Relaxed structures: Pm-3m SrMnO3(100) on I4/mmm SrO2(001)

2 cells of SrMnO3(100) on 5 of SrO2(001), with [010] along [120]; the film is strained by +4.2% and +4.2% in the plane and −2.4% along its normal. The learned potential PET-MAD placed the film on the substrate, for up to three pairs of terminations. DFT then relaxed up to 6 Å on each side of the interface, with the rest of the substrate held and the rest of the film rigid, and the same atoms of each slab alone.

The interface (24 Mn, 132 O and 54 Sr atoms), relaxed in r2SCAN+rVV10:
210
Lattice="3.5317 7.0633 0 -7.0633 3.5317 0 0 0 56" pbc="T T F"
O -3.536 3.525 7.242
O -0.004 3.525 7.242
O -3.536 7.056 7.242
O -0.004 7.056 7.242
O 3.528 7.056 7.242
Sr -1.77 1.759 8.04
Sr -5.301 5.291 8.04
Sr -1.77 5.291 8.04
Sr 1.762 5.291 8.04
Sr -1.77 8.822 8.04
O -3.535 3.525 8.749
O -0.003 3.525 8.749
O -3.535 7.057 8.749
O -0.003 7.057 8.749
O 3.528 7.057 8.749
O -1.775 1.771 10.593
O -5.307 5.303 10.593
O -1.775 5.303 10.593
O 1.756 5.303 10.593
O -1.775 8.835 10.593
Sr -3.536 3.532 11.344
Sr -0.005 3.532 11.344
Sr -3.536 7.064 11.344
Sr -0.005 7.064 11.344
Sr 3.527 7.064 11.344
O -1.766 1.766 12.085
O -5.298 5.298 12.085
O -1.766 5.298 12.085
O 1.766 5.298 12.085
O -1.766 8.829 12.085
O 0 0 13.907
O -3.532 3.532 13.907
O 0 3.532 13.907
O -3.532 7.063 13.907
O 0 7.063 13.907
Sr -1.766 1.766 14.656
Sr -5.298 5.298 14.656
Sr -1.766 5.298 14.656
Sr 1.766 5.298 14.656
Sr -1.766 8.829 14.656
O 0 0 15.405
O -3.532 3.532 15.405
O 0 3.532 15.405
O -3.532 7.063 15.405
O 0 7.063 15.405
O -1.766 1.766 17.227
O -5.298 5.298 17.227
O -1.766 5.298 17.227
O 1.766 5.298 17.227
O -1.766 8.829 17.227
Sr 0 0 17.976
Sr -3.532 3.532 17.976
Sr 0 3.532 17.976
Sr -3.532 7.063 17.976
Sr 0 7.063 17.976
O -1.766 1.766 18.725
O -5.298 5.298 18.725
O -1.766 5.298 18.725
O 1.766 5.298 18.725
O -1.766 8.829 18.725
O 0 0 20.547
O -3.532 3.532 20.547
O 0 3.532 20.547
O -3.532 7.063 20.547
O 0 7.063 20.547
Sr -1.746 1.775 21.296
Sr -5.279 5.281 21.297
Sr -1.761 5.3 21.275
Sr 1.76 5.313 21.279
Sr -1.778 8.814 21.275
O -3.573 3.449 22.032
O 0.088 3.507 22.032
O -3.58 7.112 22.036
O 0.035 7.12 22.035
O -3.525 10.578 22.033
O -1.777 5.275 23.641
O -1.574 1.928 23.899
O -5.146 5.112 23.917
O 1.587 5.524 23.985
O -1.989 8.662 24.005
Sr 0.004 0.011 24.558
Sr -3.382 3.49 24.598
Sr 0.052 3.669 24.594
Sr -3.605 6.916 24.64
Sr -0.133 7.149 24.633
O -1.747 5.317 25.118
O -1.643 1.717 25.382
O -5.341 5.177 25.404
O 1.848 5.421 25.458
O -1.883 8.897 25.487
O -2.945 3.634 27.105
O -0.038 4.007 27.114
O -3.314 6.534 27.106
O -0.419 6.909 27.115
Mn 1.173 6.231 27.437
Mn -0.689 2.427 27.481
Mn -4.508 4.288 27.504
Mn -2.631 8.11 27.458
O -6.186 5.211 27.723
O 1.934 7.803 27.652
O -4.205 8.863 27.695
O -5.249 2.721 27.765
Sr -1.66 5.269 28.729
O -1.032 2.783 29.204
O -4.116 4.631 29.215
O 0.82 5.946 29.195
Sr -5.18 7.043 29.161
O -2.346 7.72 29.205
Sr 0.103 8.758 29.164
Sr -6.983 3.494 29.387
O 0.879 1.808 30.994
O -5.122 2.72 30.991
O 1.795 7.812 31.009
O -4.216 8.725 31.006
Mn -0.733 2.713 31.065
O -2.583 3.512 31.134
Mn -4.211 4.332 31.066
O 0.087 4.345 31.113
O -3.416 6.185 31.145
Mn 0.893 6.192 31.062
O -0.744 7.018 31.124
Mn -2.593 7.815 31.062
Sr -3.429 1.733 32.902
O -0.78 2.616 32.902
Sr -6.96 3.499 32.902
O -4.312 4.382 32.902
Sr -1.663 5.265 32.902
O 0.986 6.148 32.902
Sr -5.194 7.031 32.902
O -2.546 7.914 32.902
O -1.663 0.851 34.75
O -5.195 2.616 34.75
Mn -0.78 2.616 34.75
O -2.546 3.499 34.75
Mn -4.312 4.382 34.75
O 0.103 4.382 34.75
O -6.077 5.265 34.75
O -3.429 6.148 34.75
Mn 0.986 6.148 34.75
O -0.78 7.031 34.75
Mn -2.546 7.914 34.75
O -4.312 8.797 34.75
Sr -3.429 1.733 36.598
O -0.78 2.616 36.598
Sr -6.96 3.499 36.598
O -4.312 4.382 36.598
Sr -1.663 5.265 36.598
O 0.986 6.148 36.598
Sr -5.194 7.031 36.598
O -2.546 7.914 36.598
O -1.663 0.851 38.446
O -5.195 2.616 38.446
Mn -0.78 2.616 38.446
O -2.546 3.499 38.446
Mn -4.312 4.382 38.446
O 0.103 4.382 38.446
O -6.077 5.265 38.446
O -3.429 6.148 38.446
Mn 0.986 6.148 38.446
O -0.78 7.031 38.446
Mn -2.546 7.914 38.446
O -4.312 8.797 38.446
Sr -3.429 1.733 40.294
O -0.78 2.616 40.294
Sr -6.96 3.499 40.294
O -4.312 4.382 40.294
Sr -1.663 5.265 40.294
O 0.986 6.148 40.294
Sr -5.194 7.031 40.294
O -2.546 7.914 40.294
O -1.663 0.851 42.142
O -5.195 2.616 42.142
Mn -0.78 2.616 42.142
O -2.546 3.499 42.142
Mn -4.312 4.382 42.142
O 0.103 4.382 42.142
O -6.077 5.265 42.142
O -3.429 6.148 42.142
Mn 0.986 6.148 42.142
O -0.78 7.031 42.142
Mn -2.546 7.914 42.142
O -4.312 8.797 42.142
Sr -3.432 1.736 43.965
O -0.781 2.618 43.997
Sr -6.965 3.499 43.967
O -4.309 4.383 43.998
Sr -1.667 5.265 43.967
O 0.989 6.148 43.998
Sr -5.197 7.033 43.965
O -2.547 7.916 43.997
O -1.662 0.852 45.832
O -5.194 2.616 45.832
O -2.544 3.499 45.834
O 0.103 4.382 45.832
O -6.077 5.263 45.83
O -3.428 6.149 45.832
O -0.78 7.029 45.83
O -4.31 8.797 45.834
Mn -0.78 2.616 45.874
Mn -4.312 4.382 45.876
Mn 0.986 6.148 45.876
Mn -2.546 7.914 45.874
Sr -3.427 1.737 47.513
Sr -6.958 3.505 47.513
Sr -1.66 5.271 47.513
Sr -5.193 7.035 47.513
O -0.777 2.613 47.702
O -4.315 4.381 47.704
O 0.982 6.147 47.704
O -2.543 7.91 47.702

The strained slab of Pm-3m SrMnO3(100) alone (24 Mn, 72 O and 24 Sr atoms), relaxed in r2SCAN+rVV10:
120
Lattice="3.5317 7.0633 0 -7.0633 3.5317 0 0 0 35.84" pbc="T T F"
O 2.307 7.498 7.077
Mn 1.666 6.477 8.234
O -5.871 4.688 8.301
O 0.069 6.421 8.254
Mn -0.426 1.711 8.383
O -3.145 6.007 8.578
O -4.477 8.553 8.687
O -2.905 3.008 8.928
Mn -4.5 3.539 8.931
Mn -2.949 7.621 8.877
O -1.806 9.064 8.854
O -0.226 3.107 9.306
O 2.185 7.69 9.469
Sr -1.709 4.733 10.477
O -4.655 4.027 10.629
Sr -5.311 6.583 10.705
O -2.653 7.373 10.675
Sr -0.037 8.127 10.684
O 0.817 5.609 10.773
Sr -3.527 9.896 10.96
O -2.707 2.995 12.325
O -0.059 3.825 12.45
Mn -4.447 3.804 12.544
O -6.218 4.74 12.482
O -3.54 5.625 12.549
Mn 0.763 5.592 12.523
O 1.731 7.407 12.482
O -1.719 9.182 12.545
Mn -0.937 2.079 12.574
O -0.932 6.479 12.566
Mn -2.724 7.27 12.598
O -4.395 8.197 12.574
O -0.921 2.065 14.428
O -4.453 3.831 14.428
Sr -1.804 4.714 14.428
O 0.844 5.596 14.428
Sr -5.336 6.479 14.428
O -2.687 7.362 14.428
Sr -0.038 8.245 14.428
Sr -3.57 10.011 14.428
Mn -0.921 2.065 16.277
O -2.687 2.948 16.277
Mn -4.453 3.831 16.277
O -0.039 3.831 16.277
O -6.219 4.714 16.277
O -3.57 5.596 16.277
Mn 0.844 5.596 16.277
O -0.921 6.479 16.277
Mn -2.687 7.362 16.277
O 1.727 7.362 16.277
O -4.453 8.245 16.277
O -1.804 9.128 16.277
O -0.921 2.065 18.125
O -4.453 3.831 18.125
Sr -1.804 4.714 18.125
O 0.844 5.596 18.125
Sr -5.336 6.479 18.125
O -2.687 7.362 18.125
Sr -0.038 8.245 18.125
Sr -3.57 10.011 18.125
Mn -0.921 2.065 19.973
O -2.687 2.948 19.973
Mn -4.453 3.831 19.973
O -0.039 3.831 19.973
O -6.219 4.714 19.973
O -3.57 5.596 19.973
Mn 0.844 5.596 19.973
O -0.921 6.479 19.973
Mn -2.687 7.362 19.973
O 1.727 7.362 19.973
O -4.453 8.245 19.973
O -1.804 9.128 19.973
O -0.921 2.065 21.821
O -4.453 3.831 21.821
Sr -1.804 4.714 21.821
O 0.844 5.596 21.821
Sr -5.336 6.479 21.821
O -2.687 7.362 21.821
Sr -0.038 8.245 21.821
Sr -3.57 10.011 21.821
Mn -0.921 2.065 23.669
O -2.687 2.948 23.669
Mn -4.453 3.831 23.669
O -0.039 3.831 23.669
O -6.219 4.714 23.669
O -3.57 5.596 23.669
Mn 0.844 5.596 23.669
O -0.921 6.479 23.669
Mn -2.687 7.362 23.669
O 1.727 7.362 23.669
O -4.453 8.245 23.669
O -1.804 9.128 23.669
O -0.922 2.067 25.524
O -4.45 3.831 25.525
Sr -1.809 4.714 25.493
O 0.847 5.597 25.525
Sr -5.339 6.482 25.492
O -2.688 7.364 25.524
Sr -0.041 8.248 25.492
Sr -3.574 10.011 25.493
Mn -0.922 2.065 27.401
O -2.686 2.947 27.361
Mn -4.453 3.831 27.402
O -0.038 3.831 27.359
O -6.219 4.712 27.357
O -3.57 5.598 27.359
Mn 0.844 5.596 27.402
O -0.921 6.477 27.357
Mn -2.688 7.362 27.401
O 1.728 7.363 27.359
O -4.452 8.245 27.361
O -1.804 9.128 27.359
Sr -1.802 4.719 29.04
Sr -5.335 6.483 29.039
Sr -0.037 8.249 29.039
Sr -3.568 10.017 29.04
O -0.919 2.061 29.228
O -4.457 3.83 29.231
O 0.841 5.596 29.231
O -2.685 7.359 29.228

The interface (24 Mn, 132 O and 54 Sr atoms), relaxed in r2SCAN+rVV10:
210
Lattice="3.5317 7.0633 0 -7.0633 3.5317 0 0 0 56" pbc="T T F"
O -3.536 3.525 7.297
O -0.004 3.525 7.297
O -3.536 7.056 7.297
O -0.004 7.056 7.297
O 3.528 7.056 7.297
Sr -1.77 1.759 8.095
Sr -5.301 5.291 8.095
Sr -1.77 5.291 8.095
Sr 1.762 5.291 8.095
Sr -1.77 8.822 8.095
O -3.535 3.525 8.805
O -0.003 3.525 8.805
O -3.535 7.057 8.805
O -0.003 7.057 8.805
O 3.528 7.057 8.805
O -1.775 1.771 10.649
O -5.307 5.303 10.649
O -1.775 5.303 10.649
O 1.756 5.303 10.649
O -1.775 8.835 10.649
Sr -3.536 3.532 11.4
Sr -0.005 3.532 11.4
Sr -3.536 7.064 11.4
Sr -0.005 7.064 11.4
Sr 3.527 7.064 11.4
O -1.766 1.766 12.14
O -5.298 5.298 12.14
O -1.766 5.298 12.14
O 1.766 5.298 12.14
O -1.766 8.829 12.14
O 0 0 13.962
O -3.532 3.532 13.962
O 0 3.532 13.962
O -3.532 7.063 13.962
O 0 7.063 13.962
Sr -1.766 1.766 14.711
Sr -5.298 5.298 14.711
Sr -1.766 5.298 14.711
Sr 1.766 5.298 14.711
Sr -1.766 8.829 14.711
O 0 0 15.46
O -3.532 3.532 15.46
O 0 3.532 15.46
O -3.532 7.063 15.46
O 0 7.063 15.46
O -1.766 1.766 17.282
O -5.298 5.298 17.282
O -1.766 5.298 17.282
O 1.766 5.298 17.282
O -1.766 8.829 17.282
Sr 0 0 18.031
Sr -3.532 3.532 18.031
Sr 0 3.532 18.031
Sr -3.532 7.063 18.031
Sr 0 7.063 18.031
O -1.766 1.766 18.78
O -5.298 5.298 18.78
O -1.766 5.298 18.78
O 1.766 5.298 18.78
O -1.766 8.829 18.78
O 0 0 20.602
O -3.532 3.532 20.602
O 0 3.532 20.602
O -3.532 7.063 20.602
O 0 7.063 20.602
Sr -1.765 5.297 21.336
Sr -1.737 1.753 21.367
Sr -5.308 5.27 21.367
Sr 1.78 5.324 21.367
Sr -1.791 8.841 21.367
O -7.06 3.531 22.097
O -3.525 3.49 22.086
O 0.044 3.535 22.086
O -3.569 7.058 22.086
O -0.001 7.103 22.086
O -1.764 5.299 23.81
O -1.677 1.763 24.01
O -5.3 5.214 24.011
O 1.775 5.387 24.01
O -1.85 8.837 24.012
Sr -3.502 3.499 24.576
Sr 0.036 3.561 24.573
Sr -3.563 7.039 24.578
Sr -0.024 7.098 24.575
Sr -7.059 3.535 25.213
O -1.763 5.299 25.316
O -1.748 1.866 25.508
O -5.196 5.286 25.51
O 1.671 5.313 25.509
O -1.775 8.733 25.51
O -7.054 3.539 27.777
O -3.52 1.775 27.882
O -1.753 5.307 27.903
O -5.283 7.072 27.882
Sr -0.941 2.641 28.083
Sr -4.419 4.493 28.083
Sr 0.911 6.12 28.083
Sr -2.568 7.971 28.083
O -1.748 0.879 29.709
Mn -3.52 1.775 29.7
O 0.883 1.768 29.707
O -5.293 2.67 29.708
Mn -7.052 3.54 29.69
O -2.643 3.539 29.738
O 0.014 4.416 29.738
Mn -1.755 5.307 29.711
O -3.519 6.194 29.739
Mn -5.286 7.072 29.7
O -0.865 7.072 29.739
O -4.391 8.844 29.71
O -3.52 1.774 31.601
Sr -0.87 2.661 31.646
O -7.051 3.541 31.574
Sr -4.399 4.422 31.646
O -1.753 5.305 31.609
Sr 0.891 6.19 31.646
O -5.285 7.071 31.601
Sr -2.638 7.951 31.646
O -1.754 0.891 33.437
Mn -3.52 1.774 33.437
O -5.285 2.657 33.437
Mn -7.051 3.54 33.437
O -2.637 3.54 33.437
O 0.012 4.423 33.437
O -6.168 5.306 33.437
Mn -1.754 5.306 33.437
O -3.52 6.189 33.437
Mn -5.285 7.072 33.437
O -0.871 7.072 33.437
O -4.403 8.838 33.437
O -3.52 1.774 35.285
Sr -0.871 2.657 35.285
O -7.051 3.54 35.285
Sr -4.403 4.423 35.285
O -1.754 5.306 35.285
Sr 0.895 6.189 35.285
O -5.285 7.072 35.285
Sr -2.637 7.955 35.285
O -1.754 0.891 37.133
Mn -3.52 1.774 37.133
O -5.285 2.657 37.133
Mn -7.051 3.54 37.133
O -2.637 3.54 37.133
O 0.012 4.423 37.133
O -6.168 5.306 37.133
Mn -1.754 5.306 37.133
O -3.52 6.189 37.133
Mn -5.285 7.072 37.133
O -0.871 7.072 37.133
O -4.403 8.838 37.133
O -3.52 1.774 38.981
Sr -0.871 2.657 38.981
O -7.051 3.54 38.981
Sr -4.403 4.423 38.981
O -1.754 5.306 38.981
Sr 0.895 6.189 38.981
O -5.285 7.072 38.981
Sr -2.637 7.955 38.981
O -1.754 0.891 40.829
Mn -3.52 1.774 40.829
O -5.285 2.657 40.829
Mn -7.051 3.54 40.829
O -2.637 3.54 40.829
O 0.012 4.423 40.829
O -6.168 5.306 40.829
Mn -1.754 5.306 40.829
O -3.52 6.189 40.829
Mn -5.285 7.072 40.829
O -0.871 7.072 40.829
O -4.403 8.838 40.829
O -3.52 1.774 42.677
Sr -0.871 2.657 42.677
O -7.051 3.54 42.677
Sr -4.403 4.423 42.677
O -1.754 5.306 42.677
Sr 0.895 6.189 42.677
O -5.285 7.072 42.677
Sr -2.637 7.955 42.677
O -0.11 4.371 44.374
O -6.04 5.342 44.37
O -0.742 7.108 44.37
O -1.876 9.668 44.374
Mn 1.536 3.549 44.567
Mn -6.861 3.692 44.567
Mn -1.563 5.458 44.567
Mn -0.229 8.846 44.567
O -2.699 3.185 44.771
O -3.258 5.941 44.77
O 2.04 7.707 44.77
O -4.465 8.482 44.771
O 1.269 3.374 46.446
O -6.544 3.717 46.446
O -1.246 5.482 46.446
O -0.497 8.671 46.446
Sr -1.135 2.424 46.598
Sr -4.044 4.394 46.6
Sr 1.253 6.16 46.6
Sr -2.901 7.722 46.598
Mn 1.425 3.142 48.255
Mn -6.524 3.438 48.255
O -2.314 3.916 48.323
Mn -1.226 5.204 48.255
O -3.996 6.299 48.324
O 1.302 8.064 48.324
Mn -0.341 8.439 48.255
O -4.08 9.213 48.323
O 0.491 1.639 48.685
O -4.876 2.791 48.681
O 0.422 4.557 48.681
O -1.275 6.937 48.685

The strained slab of Pm-3m SrMnO3(100) alone (24 Mn, 72 O and 24 Sr atoms), relaxed in r2SCAN+rVV10:
120
Lattice="3.5317 7.0633 0 -7.0633 3.5317 0 0 0 34.56" pbc="T T F"
O -3.519 1.774 6.866
O -7.051 3.54 6.866
O -1.753 5.306 6.866
O -5.285 7.071 6.866
Sr -0.871 2.658 7.091
Sr -4.402 4.424 7.091
Sr 0.895 6.189 7.091
Sr -2.636 7.955 7.091
O -1.753 0.891 8.725
Mn -3.52 1.774 8.695
O -5.285 2.657 8.725
Mn -7.051 3.54 8.695
O -2.636 3.54 8.725
O 0.013 4.423 8.725
O -6.168 5.306 8.725
Mn -1.754 5.306 8.695
O -3.519 6.189 8.725
Mn -5.286 7.072 8.695
O -0.87 7.072 8.725
O -4.402 8.838 8.725
O -3.519 1.774 10.597
Sr -0.871 2.657 10.645
O -7.051 3.54 10.597
Sr -4.402 4.423 10.645
O -1.753 5.306 10.597
Sr 0.895 6.189 10.645
O -5.285 7.071 10.597
Sr -2.636 7.955 10.645
O -1.753 0.891 12.436
Mn -3.519 1.774 12.436
O -5.285 2.656 12.436
Mn -7.051 3.539 12.436
O -2.636 3.539 12.436
O 0.013 4.422 12.436
O -6.168 5.305 12.436
Mn -1.753 5.305 12.436
O -3.519 6.188 12.436
Mn -5.285 7.071 12.436
O -0.87 7.071 12.436
O -4.402 8.837 12.436
O -3.519 1.774 14.284
Sr -0.87 2.656 14.284
O -7.051 3.539 14.284
Sr -4.402 4.422 14.284
O -1.753 5.305 14.284
Sr 0.896 6.188 14.284
O -5.285 7.071 14.284
Sr -2.636 7.954 14.284
O -1.753 0.891 16.132
Mn -3.519 1.774 16.132
O -5.285 2.656 16.132
Mn -7.051 3.539 16.132
O -2.636 3.539 16.132
O 0.013 4.422 16.132
O -6.168 5.305 16.132
Mn -1.753 5.305 16.132
O -3.519 6.188 16.132
Mn -5.285 7.071 16.132
O -0.87 7.071 16.132
O -4.402 8.837 16.132
O -3.519 1.774 17.98
Sr -0.87 2.656 17.98
O -7.051 3.539 17.98
Sr -4.402 4.422 17.98
O -1.753 5.305 17.98
Sr 0.896 6.188 17.98
O -5.285 7.071 17.98
Sr -2.636 7.954 17.98
O -1.753 0.891 19.828
Mn -3.519 1.774 19.828
O -5.285 2.656 19.828
Mn -7.051 3.539 19.828
O -2.636 3.539 19.828
O 0.013 4.422 19.828
O -6.168 5.305 19.828
Mn -1.753 5.305 19.828
O -3.519 6.188 19.828
Mn -5.285 7.071 19.828
O -0.87 7.071 19.828
O -4.402 8.837 19.828
O -3.519 1.774 21.677
Sr -0.87 2.656 21.677
O -7.051 3.539 21.677
Sr -4.402 4.422 21.677
O -1.753 5.305 21.677
Sr 0.896 6.188 21.677
O -5.285 7.071 21.677
Sr -2.636 7.954 21.677
O -0.109 4.37 23.373
O -6.039 5.341 23.37
O -0.742 7.107 23.37
O -1.875 9.668 23.373
Mn 1.537 3.548 23.566
Mn -6.86 3.692 23.566
Mn -1.563 5.458 23.566
Mn -0.229 8.845 23.566
O -2.699 3.184 23.77
O -3.257 5.94 23.77
O 2.041 7.706 23.77
O -4.465 8.481 23.77
O 1.269 3.373 25.445
O -6.543 3.716 25.446
O -1.246 5.482 25.446
O -0.497 8.671 25.445
Sr -1.134 2.424 25.597
Sr -4.044 4.394 25.599
Sr 1.254 6.16 25.599
Sr -2.9 7.721 25.597
Mn 1.426 3.141 27.254
Mn -6.523 3.437 27.254
O -2.313 3.915 27.322
Mn -1.226 5.203 27.254
O -3.995 6.298 27.323
O 1.302 8.064 27.323
Mn -0.34 8.438 27.254
O -4.079 9.212 27.322
O 0.492 1.639 27.684
O -4.875 2.79 27.68
O 0.422 4.556 27.68
O -1.274 6.936 27.684
